Relaxed structures: Fm-3m Au(110) on P21/m Bi2In4S9(101)

7 cells of Au(110) on 1 of Bi2In4S9(101), with [001] along [010]; the film is strained by +0.1% and −4.5% in the plane and +3.9% along its normal. The learned potential PET-MAD placed the film on the substrate, for up to three pairs of terminations. DFT then relaxed up to 6 Å on each side of the interface, with the rest of the substrate held and the rest of the film rigid, and the same atoms of each slab alone.

The interface (56 Au, 12 Bi, 24 In and 54 S atoms), relaxed in r2SCAN+rVV10:
146
Lattice="3.9248 0 0 0 20.365 0 0 0 51.84" pbc="T T F"
Bi 1.002 9.015 6.566
S 2.965 10.296 7.66
S 2.941 0.693 8.083
S 1.013 7.141 8.219
S 2.94 14.178 8.172
S 0.971 17.403 8.318
In 0.978 19.785 8.886
Bi 0.978 12.884 9.49
In 2.932 16.349 9.587
S 0.979 3.593 9.733
In 2.959 8.151 9.831
In 2.94 2.071 10.383
S 0.992 9.54 10.652
S 0.979 14.905 11.052
S 0.98 0.344 11.197
S 2.948 6.341 11.544
S 2.944 12.096 11.591
S 2.943 17.48 11.849
In 0.981 4.58 12.07
S 2.944 3.056 12.823
In 0.981 10.615 12.947
In 0.981 18.754 12.855
Bi 2.944 14.169 13.131
In 2.944 7.15 13.985
S 2.944 9.582 14.233
S 2.944 20.077 14.241
S 0.981 12.778 14.386
S 0.981 5.741 14.533
S 0.981 17.09 14.9
Bi 0.981 1.898 15.197
Bi 2.944 18.334 16.24
S 2.944 3.141 16.537
S 2.944 14.491 16.904
S 2.944 7.454 17.051
S 0.981 0.154 17.196
S 0.981 10.65 17.204
In 0.981 13.081 17.452
Bi 0.981 6.063 18.306
In 2.944 9.617 18.49
In 2.944 1.478 18.581
S 0.981 17.175 18.613
In 2.944 15.572 19.36
S 0.981 2.764 19.544
S 0.981 8.127 19.867
S 0.981 13.865 19.911
S 2.944 5.36 20.42
S 2.944 19.988 20.377
S 2.944 10.723 20.743
In 0.981 18.281 20.927
In 0.981 12.01 21.706
S 2.944 16.677 21.674
In 0.981 3.871 21.797
Bi 2.944 7.425 21.981
In 2.944 0.406 22.835
S 2.944 2.838 23.084
S 2.944 13.333 23.091
S 0.981 6.034 23.236
S 0.981 19.362 23.384
S 0.981 10.347 23.75
Bi 0.981 15.519 24.047
Bi 2.944 11.59 25.09
S 2.944 16.762 25.387
S 2.944 7.747 25.754
S 2.944 0.71 25.901
S 0.981 13.776 26.046
S 0.981 3.906 26.054
In 0.981 6.337 26.302
Bi 0.981 19.684 27.157
In 2.944 2.873 27.34
In 2.944 15.099 27.432
S 0.981 10.431 27.464
In 2.944 8.889 28.215
S 0.981 16.233 28.539
S 0.985 1.357 28.735
S 0.983 7.198 28.69
S 2.945 13.145 29.204
S 2.946 18.945 29.322
S 2.951 3.97 29.609
In 0.982 11.381 29.842
In 0.991 5.44 30.427
S 2.944 9.914 30.595
In 0.98 17.58 30.665
Bi 2.947 0.793 30.915
In 2.944 14.139 31.471
S 2.956 6.518 31.822
S 2.941 16.491 32.074
S 0.985 19.618 32.199
S 0.993 2.57 32.389
S 0.981 12.858 32.352
Bi 2.959 4.417 33.355
Au 1.006 16.58 34.633
Au 1.005 19.442 34.632
Au 1.004 10.837 34.721
Au 1.006 13.742 34.702
Au 1.002 2.007 34.797
Au 1.003 8.047 34.772
Au 0.998 5.282 35.13
Au 2.968 15.198 36.122
Au 2.968 18.033 36.104
Au 2.965 0.549 36.152
Au 2.966 9.481 36.182
Au 2.967 12.313 36.174
Au 2.964 3.527 36.38
Au 2.963 6.668 36.439
Au 1.004 19.495 37.634
Au 1.003 2.002 37.714
Au 1.004 10.924 37.748
Au 1.005 13.796 37.681
Au 1.005 16.643 37.698
Au 1.002 8.07 37.841
Au 1.003 5.017 37.918
Au 2.966 0.589 39.24
Au 2.967 12.367 39.245
Au 2.967 15.235 39.235
Au 2.967 18.107 39.22
Au 2.966 3.491 39.295
Au 2.966 6.519 39.309
Au 2.966 9.477 39.269
Au 1.004 2.123 40.793
Au 1.004 5.032 40.793
Au 1.004 7.941 40.793
Au 1.004 10.85 40.793
Au 1.004 13.76 40.793
Au 1.004 16.669 40.793
Au 1.004 19.578 40.793
Au 2.966 0.669 42.294
Au 2.966 3.578 42.294
Au 2.966 6.487 42.294
Au 2.966 9.396 42.294
Au 2.966 12.306 42.294
Au 2.966 15.215 42.294
Au 2.966 18.124 42.294
Au 1.005 2.119 43.886
Au 1.005 5.029 43.886
Au 1.005 7.938 43.886
Au 1.005 10.847 43.886
Au 1.005 13.757 43.886
Au 1.005 16.666 43.886
Au 1.005 19.575 43.886
Au 2.97 0.664 45.268
Au 2.97 3.574 45.268
Au 2.97 6.483 45.268
Au 2.97 9.392 45.268
Au 2.97 12.302 45.268
Au 2.97 15.211 45.268
Au 2.97 18.12 45.268

The slab of P21/m Bi2In4S9(101) alone (12 Bi, 24 In and 54 S atoms), relaxed in r2SCAN+rVV10:
90
Lattice="3.9248 0 0 0 20.365 0 0 0 40.32" pbc="T T F"
Bi 1.002 9.015 6.577
S 2.965 10.296 7.671
S 2.941 0.693 8.094
S 1.013 7.141 8.229
S 2.94 14.178 8.183
S 0.971 17.403 8.329
In 0.978 19.785 8.898
Bi 0.978 12.884 9.501
In 2.932 16.349 9.598
S 0.979 3.593 9.744
In 2.959 8.151 9.842
In 2.94 2.071 10.394
S 0.992 9.54 10.663
S 0.979 14.905 11.063
S 0.98 0.344 11.208
S 2.948 6.341 11.556
S 2.944 12.096 11.601
S 2.943 17.48 11.86
In 0.981 4.58 12.081
S 2.944 3.056 12.834
In 0.981 18.754 12.866
In 0.981 10.615 12.958
Bi 2.944 14.169 13.142
In 2.944 7.15 13.996
S 2.944 9.582 14.244
S 2.944 20.077 14.252
S 0.981 12.778 14.397
S 0.981 5.741 14.544
S 0.981 17.09 14.911
Bi 0.981 1.898 15.208
Bi 2.944 18.334 16.251
S 2.944 3.141 16.548
S 2.944 14.491 16.915
S 2.944 7.454 17.062
S 0.981 0.154 17.207
S 0.981 10.65 17.215
In 0.981 13.081 17.463
Bi 0.981 6.063 18.317
In 2.944 9.617 18.501
In 2.944 1.478 18.593
S 0.981 17.175 18.625
In 2.944 15.572 19.371
S 0.981 2.764 19.555
S 0.981 8.127 19.878
S 0.981 13.865 19.922
S 2.944 5.36 20.431
S 2.944 19.988 20.387
S 2.944 10.723 20.754
In 0.981 18.281 20.938
In 0.981 12.01 21.717
S 2.944 16.677 21.685
In 0.981 3.871 21.808
Bi 2.944 7.425 21.992
In 2.944 0.406 22.846
S 2.944 2.838 23.095
S 2.944 13.333 23.102
S 0.981 6.034 23.247
S 0.981 19.362 23.395
S 0.981 10.347 23.761
Bi 0.981 15.519 24.058
Bi 2.944 11.59 25.101
S 2.944 16.762 25.398
S 2.944 7.747 25.765
S 2.944 0.71 25.912
S 0.981 3.906 26.065
S 0.981 13.776 26.057
In 0.981 6.337 26.313
Bi 0.981 19.684 27.168
In 2.944 2.873 27.351
In 2.944 15.099 27.443
S 0.981 10.431 27.475
In 2.944 8.91 28.222
S 0.982 16.356 28.465
S 0.982 1.389 28.718
S 0.982 7.147 28.755
S 2.944 13.148 29.116
S 2.944 18.938 29.258
S 2.947 3.941 29.667
In 0.981 11.416 29.916
In 0.986 5.341 30.461
S 2.943 9.884 30.569
In 0.982 17.489 30.719
Bi 2.945 0.587 30.82
In 2.945 14.061 31.429
S 2.945 16.444 31.997
S 2.953 6.359 32.058
S 0.983 19.655 32.139
S 0.983 12.79 32.235
S 0.99 3.193 32.7
Bi 2.953 4.531 33.745

The strained slab of Fm-3m Au(110) alone (56 Au atoms), relaxed in r2SCAN+rVV10:
56
Lattice="3.9248 0 0 0 20.365 0 0 0 24" pbc="T T F"
Au 1.006 2.13 6.79
Au 1.006 5.039 6.79
Au 1.006 7.948 6.79
Au 1.006 10.857 6.79
Au 1.006 13.767 6.79
Au 1.006 16.676 6.79
Au 1.006 19.585 6.79
Au 2.969 0.675 8.17
Au 2.969 3.584 8.17
Au 2.969 6.493 8.17
Au 2.969 9.403 8.17
Au 2.969 12.312 8.17
Au 2.969 15.221 8.17
Au 2.969 18.131 8.17
Au 1.006 2.13 9.743
Au 1.006 5.039 9.743
Au 1.006 7.948 9.743
Au 1.006 10.857 9.743
Au 1.006 13.767 9.743
Au 1.006 16.676 9.743
Au 1.006 19.585 9.743
Au 2.968 0.675 11.213
Au 2.968 3.584 11.213
Au 2.968 6.493 11.213
Au 2.968 9.403 11.213
Au 2.968 12.312 11.213
Au 2.968 15.221 11.213
Au 2.968 18.131 11.213
Au 1.006 2.129 12.765
Au 1.006 5.039 12.765
Au 1.006 7.948 12.765
Au 1.006 10.857 12.765
Au 1.006 13.767 12.765
Au 1.006 16.676 12.765
Au 1.006 19.585 12.765
Au 2.968 0.675 14.266
Au 2.968 3.585 14.266
Au 2.968 6.494 14.266
Au 2.968 9.403 14.266
Au 2.968 12.313 14.266
Au 2.968 15.222 14.266
Au 2.968 18.131 14.266
Au 1.007 2.126 15.858
Au 1.007 5.036 15.858
Au 1.007 7.945 15.858
Au 1.007 10.854 15.858
Au 1.007 13.763 15.858
Au 1.007 16.673 15.858
Au 1.007 19.582 15.858
Au 2.972 0.671 17.24
Au 2.972 3.58 17.24
Au 2.972 6.49 17.24
Au 2.972 9.399 17.24
Au 2.972 12.308 17.24
Au 2.972 15.218 17.24
Au 2.972 18.127 17.24
